Relaxed structures from a DFT study of the aqueous equilibrium [SeO3(OH)]⁻ ⇌ [SeO4]²⁻ + H⁺

They can include metastable forms and fragments. Learned potentials proposed many of the starting structures.

A dissolved species (4 O and 1 Se atoms, charge -2, singlet), relaxed in B3LYP-D4 in a continuum of water:
5
pbc="F F F"
Se 0 0 0
O -0.396 -0.196 1.604
O -1.107 -0.805 -0.947
O 1.52 -0.619 -0.275
O -0.017 1.62 -0.382

A dissolved species with 12 outer waters (24 H, 16 O and 1 Se atoms, charge -2, singlet), relaxed in B3LYP-D4 in a continuum of water:
41
pbc="F F F"
Se 0.201 1.21 -1.074
O -0.199 0.781 0.486
O -0.451 0.092 -2.129
O 1.851 1.212 -1.24
O -0.414 2.709 -1.404
O 0.001 -0.034 4.378
H -0.885 -0.343 4.621
H 0.243 -0.561 3.576
O 3.381 1.495 1.097
H 2.807 1.448 0.302
H 3.498 0.559 1.355
O -2.534 -0.714 0.772
H -1.732 -0.144 0.732
H -2.948 -0.555 -0.107
O -3.15 2.741 -1.712
H -2.164 2.755 -1.624
H -3.333 3.198 -2.546
O -0.904 -2.991 0.742
H -0.414 -2.874 -0.109
H -1.579 -2.272 0.726
O 2.987 -1.355 -1.158
H 3.241 -1.436 -0.213
H 2.607 -0.449 -1.223
O 0.778 -1.232 2.041
H 0.236 -1.983 1.696
H 0.532 -0.488 1.438
O 0.47 -2.472 -1.604
H 0.066 -1.601 -1.825
H 1.404 -2.222 -1.407
O -3.232 -0.054 -1.857
H -2.263 -0.112 -2.011
H -3.372 0.919 -1.817
O 3.43 -1.303 1.605
H 2.471 -1.383 1.852
H 3.921 -1.871 2.217
O -0.166 2.33 2.799
H -0.164 1.896 1.918
H -0.128 1.574 3.422
O -1.178 1.144 -4.59
H -0.9 0.792 -3.713
H -2.017 1.593 -4.409

A dissolved species with 12 outer waters (24 H, 16 O and 1 Se atoms, charge -2, singlet), relaxed in B3LYP-D4 in a continuum of water:
41
pbc="F F F"
Se 0.461 -1.037 -0.196
O -0.625 -0.554 0.976
O -0.271 -2.093 -1.247
O 1.743 -1.786 0.547
O 0.973 0.297 -1.046
O -1.843 -4.139 -0.195
H -1.232 -3.458 -0.56
H -2.72 -3.884 -0.561
O -2.117 3.356 -0.617
H -2.456 3.975 0.046
H -1.152 3.263 -0.41
O -4.226 -3.156 -1.311
H -4.819 -2.85 -0.608
H -3.747 -2.34 -1.615
O 4.138 -1.671 -0.888
H 3.283 -1.82 -0.427
H 4.21 -0.698 -0.869
O 3 3.841 -0.493
H 3.159 4.177 -1.388
H 3.309 2.899 -0.513
O 0.467 2.804 -0.018
H 0.608 1.903 -0.399
H 1.295 3.297 -0.226
O -2.875 0.735 -0.005
H -2.06 0.335 0.377
H -2.631 1.666 -0.216
O -2.717 -1.032 -2.119
H -1.834 -1.403 -1.892
H -2.848 -0.332 -1.433
O 0.514 1.514 2.465
H 0.064 0.736 2.063
H 0.539 2.141 1.708
O 2.984 0.215 2.127
H 2.179 0.743 2.341
H 2.612 -0.566 1.66
O 3.549 1.161 -0.435
H 2.667 0.853 -0.752
H 3.502 0.94 0.525
O -1.815 -2.749 2.253
H -1.388 -1.947 1.88
H -1.879 -3.339 1.469

A dissolved species with 12 outer waters (24 H, 16 O and 1 Se atoms, charge -2, singlet), relaxed in B3LYP-D4 in a continuum of water:
41
pbc="F F F"
Se -1.5 0.021 -0.176
O -1.261 -0.252 1.442
O -2.342 -1.25 -0.835
O -0.021 0.145 -0.944
O -2.351 1.431 -0.38
O 1.005 3.254 1.677
H 1.48 4.067 1.904
H 0.422 3.48 0.901
O -0.653 3.645 -0.417
H -1.296 2.904 -0.316
H -0.151 3.377 -1.216
O 0.379 2.249 -2.63
H 0.292 1.441 -2.065
H 1.247 2.188 -3.054
O -0.858 1.829 3.223
H -0.187 2.389 2.778
H -1.022 1.107 2.576
O -2.435 2.115 -3.119
H -1.47 2.231 -3.217
H -2.517 1.852 -2.177
O 2.75 -1.531 1.704
H 3.071 -1.962 0.876
H 2.539 -0.61 1.42
O 2.121 0.924 0.607
H 1.829 1.746 1.059
H 1.338 0.65 0.076
O 0.182 -2.533 2.017
H 1.116 -2.225 1.921
H -0.35 -1.719 1.852
O -4.09 -2.424 0.979
H -3.505 -2.907 1.581
H -3.475 -1.983 0.347
O 3.45 -2.708 -0.712
H 4.126 -2.208 -1.193
H 2.598 -2.514 -1.188
O -0.818 -3.596 -0.349
H -1.437 -2.858 -0.539
H -0.419 -3.332 0.515
O 1.053 -2.231 -1.895
H 0.714 -1.352 -1.605
H 0.448 -2.853 -1.426
